Relaxed surfaces of PbCZr3 (Pnma)

Miller indices refer to the conventional cell with roughly a = 6.7 Å, b = 9.1 Å, c = 6.4 Å. A slab's termination, or an adsorbate's site, needn't be the most stable one. Unless it was free, the lattice is the bulk crystal's, which may come from another functional.

A (010) slab (4 C, 4 Pb and 12 Zr atoms), relaxed in r2SCAN with the first 10 atoms held:
20
Lattice="6.3951 0 0 0 6.4818 0 0 0 22.1532" pbc="T T F"
Pb 0.229 0.084 9.998
Pb 3.427 3.157 9.998
Zr 0.1 3.507 9.998
Zr 3.298 6.216 9.998
Zr 5.062 1.361 12.155
Zr 1.864 1.88 12.155
C 3.198 0 12.326
C 0 3.241 12.326
Zr 4.531 4.602 12.496
Zr 1.333 5.121 12.496
C 3.319 0.005 7.566
C 0.122 3.236 7.566
Zr 4.731 4.679 7.611
Zr 1.534 5.043 7.611
Zr 5.058 1.471 7.867
Zr 1.86 1.77 7.867
Zr 3.118 0.224 14.502
Zr 6.316 3.017 14.502
Pb 3.07 3.272 14.783
Pb 6.268 6.451 14.783

A (010) slab (4 C, 4 Pb and 12 Zr atoms), relaxed in r2SCAN with the first 10 atoms held:
20
Lattice="6.3951 0 0 0 6.4818 0 0 0 22.1532" pbc="T T F"
C 3.319 0.005 6.316
C 0.122 3.236 6.316
Zr 4.731 4.679 6.361
Zr 1.534 5.043 6.361
Zr 5.058 1.471 6.617
Zr 1.86 1.77 6.617
Pb 0.229 0.084 8.748
Pb 3.427 3.157 8.748
Zr 0.1 3.507 8.748
Zr 3.298 6.216 8.748
Zr 5.064 1.459 10.912
Zr 1.866 1.782 10.912
C 3.309 0.005 11.08
C 0.112 3.236 11.08
Zr 4.71 4.674 11.095
Zr 1.512 5.049 11.095
Zr 3.252 0.09 13.238
Zr 0.054 3.151 13.238
Pb 0.045 0.015 13.423
Pb 3.243 3.226 13.423

A (010) slab (4 C, 4 Pb and 12 Zr atoms), relaxed in r2SCAN with the first 10 atoms held:
20
Lattice="6.3951 0 0 0 6.4818 0 0 0 22.1532" pbc="T T F"
Pb 3.07 3.272 6.12
Pb 6.268 6.451 6.12
Zr 3.118 0.224 6.401
Zr 6.316 3.017 6.401
Zr 4.531 4.602 8.407
Zr 1.333 5.121 8.407
C 3.198 0 8.578
C 0 3.241 8.578
Zr 5.062 1.361 8.748
Zr 1.864 1.88 8.748
Zr 0.151 3.424 10.868
Zr 3.349 6.299 10.868
Pb 0.212 0.045 10.967
Pb 3.409 3.196 10.967
Zr 5.055 1.555 13.059
Zr 1.858 1.686 13.059
Zr 4.914 4.781 13.186
Zr 1.717 4.942 13.186
C 3.396 0.013 13.365
C 0.198 3.228 13.365

A (101) slab (8 C, 8 Pb and 24 Zr atoms), relaxed in r2SCAN with the first 20 atoms held:
40
Lattice="9.1056 0 0 0 9.3104 0 0 0 22.4217" pbc="T T F"
Zr 4.459 4.826 9.627
Zr 4.459 9.14 9.627
Zr 6.856 6.983 9.74
Zr 2.444 2.328 9.882
C 2.184 0 9.998
C 6.737 0 9.998
C 2.184 4.655 9.998
C 6.737 4.655 9.998
Zr 1.925 6.983 10.114
Zr 6.618 2.328 10.256
Zr 9.015 0.17 10.369
Zr 9.015 4.485 10.369
Pb 4.329 6.983 12.052
Pb 8.763 6.983 12.17
Zr 2.525 0.17 12.281
Zr 2.525 4.485 12.281
Zr 6.335 4.826 12.268
Zr 6.335 9.14 12.268
Pb 0.098 2.328 12.378
Pb 4.531 2.328 12.496
Pb 4.301 6.983 7.526
Pb 8.941 6.983 7.533
Pb 4.619 2.328 7.679
Zr 1.95 4.783 7.84
Zr 1.95 9.182 7.84
Zr 7.004 0.238 7.862
Pb 0.037 2.328 7.883
Zr 7.004 4.418 7.862
Zr 8.99 4.73 14.143
Zr 8.99 9.236 14.143
Zr 2.302 6.983 14.3
Zr 6.762 2.328 14.476
Zr 6.463 6.983 14.521
Zr 2.233 2.328 14.701
C 2.134 4.697 14.652
C 6.766 4.681 14.658
C 2.134 9.268 14.652
C 6.766 9.285 14.658
Zr 4.437 0.138 14.859
Zr 4.437 4.517 14.859

A (101) slab (8 C, 8 Pb and 24 Zr atoms), relaxed in r2SCAN with the first 20 atoms held:
40
Lattice="9.1056 0 0 0 9.3104 0 0 0 22.4217" pbc="T T F"
Pb 4.301 6.983 6.276
Pb 8.941 6.983 6.283
Pb 4.619 2.328 6.429
Zr 7.004 0.238 6.612
Pb 0.037 2.328 6.633
Zr 7.004 4.418 6.612
Zr 1.95 4.783 6.59
Zr 1.95 9.182 6.59
Zr 4.459 4.826 8.377
Zr 4.459 9.14 8.377
Zr 6.856 6.983 8.49
Zr 2.444 2.328 8.632
C 2.184 0 8.748
C 6.737 0 8.748
C 2.184 4.655 8.748
C 6.737 4.655 8.748
Zr 1.925 6.983 8.864
Zr 6.618 2.328 9.006
Zr 9.015 0.17 9.119
Zr 9.015 4.485 9.119
Zr 2.442 0.076 11.003
Zr 2.442 4.579 11.003
Zr 6.409 4.777 10.988
Pb 4.357 6.983 10.961
Pb 8.829 6.983 10.989
Zr 6.409 9.189 10.988
Pb 4.45 2.328 11.133
Pb 9.073 2.328 11.156
Zr 8.961 4.698 12.935
Zr 8.961 9.268 12.935
Zr 2.171 6.983 13.129
Zr 6.608 2.328 13.172
Zr 2.277 2.328 13.334
Zr 6.587 6.983 13.267
C 2.084 0.016 13.421
C 6.729 0.027 13.42
C 2.084 4.64 13.421
C 6.729 4.628 13.42
Zr 4.412 4.738 13.488
Zr 4.412 9.227 13.488

A (101) slab (8 C, 8 Pb and 24 Zr atoms), relaxed in r2SCAN with the first 20 atoms held:
40
Lattice="9.1056 0 0 0 9.3104 0 0 0 22.4217" pbc="T T F"
Zr 4.437 0.138 6.313
Zr 4.437 4.517 6.313
Zr 2.233 2.328 6.471
C 2.134 4.697 6.52
C 6.766 4.681 6.513
C 2.134 9.268 6.52
C 6.766 9.285 6.513
Zr 6.762 2.328 6.695
Zr 6.463 6.983 6.651
Zr 2.302 6.983 6.871
Zr 8.99 4.73 7.028
Zr 8.99 9.236 7.028
Pb 4.531 2.328 8.676
Pb 0.098 2.328 8.793
Zr 2.525 0.17 8.891
Zr 2.525 4.485 8.891
Zr 6.335 4.826 8.904
Zr 6.335 9.14 8.904
Pb 8.763 6.983 9.002
Pb 4.329 6.983 9.119
Zr 8.989 0.127 10.828
Zr 8.989 4.528 10.828
Zr 6.599 2.328 10.953
Zr 2 6.983 11.018
C 6.721 0.009 11.172
Zr 2.395 2.328 11.213
C 6.721 4.646 11.172
C 2.148 4.656 11.159
C 2.148 9.309 11.159
Zr 6.736 6.983 11.326
Zr 4.429 4.771 11.459
Zr 4.429 9.195 11.459
Zr 6.943 0.193 13.304
Pb 9.09 2.328 13.299
Zr 6.943 4.462 13.304
Zr 1.959 4.768 13.311
Zr 1.959 9.197 13.311
Pb 4.549 2.328 13.493
Pb 8.93 6.983 13.512
Pb 4.302 6.983 13.589

A (101) slab with O added as an adsorbate (8 C, 1 O, 8 Pb and 24 Zr atoms), relaxed in r2SCAN with the first 20 atoms held:
41
Lattice="9.1056 0 0 0 9.3104 0 0 0 22.4217" pbc="T T F"
Pb 4.301 6.983 6.276
Pb 8.941 6.983 6.283
Pb 4.619 2.328 6.429
Zr 7.004 0.238 6.612
Pb 0.037 2.328 6.633
Zr 7.004 4.418 6.612
Zr 1.95 4.783 6.59
Zr 1.95 9.182 6.59
Zr 4.459 4.826 8.377
Zr 4.459 9.14 8.377
Zr 6.856 6.983 8.49
Zr 2.444 2.328 8.632
C 2.184 0 8.748
C 6.737 0 8.748
C 2.184 4.655 8.748
C 6.737 4.655 8.748
Zr 1.925 6.983 8.864
Zr 6.618 2.328 9.006
Zr 9.015 0.17 9.119
Zr 9.015 4.485 9.119
Pb 4.373 6.983 10.804
Zr 2.484 0.047 11.007
Zr 2.484 4.608 11.007
Zr 6.393 4.803 10.992
Pb 8.841 6.983 11.03
Zr 6.393 9.162 10.992
Pb 0.021 2.328 11.116
Pb 4.458 2.328 11.163
Zr 8.975 4.658 12.939
Zr 8.975 9.308 12.939
Zr 6.677 2.328 13.121
Zr 2.295 6.983 13.203
Zr 2.251 2.328 13.349
Zr 6.541 6.983 13.314
C 2.107 0.013 13.396
C 6.738 0.011 13.42
C 2.107 4.642 13.396
C 6.738 4.644 13.42
Zr 4.438 4.805 13.554
Zr 4.438 9.161 13.554
O 4.403 6.983 13.966
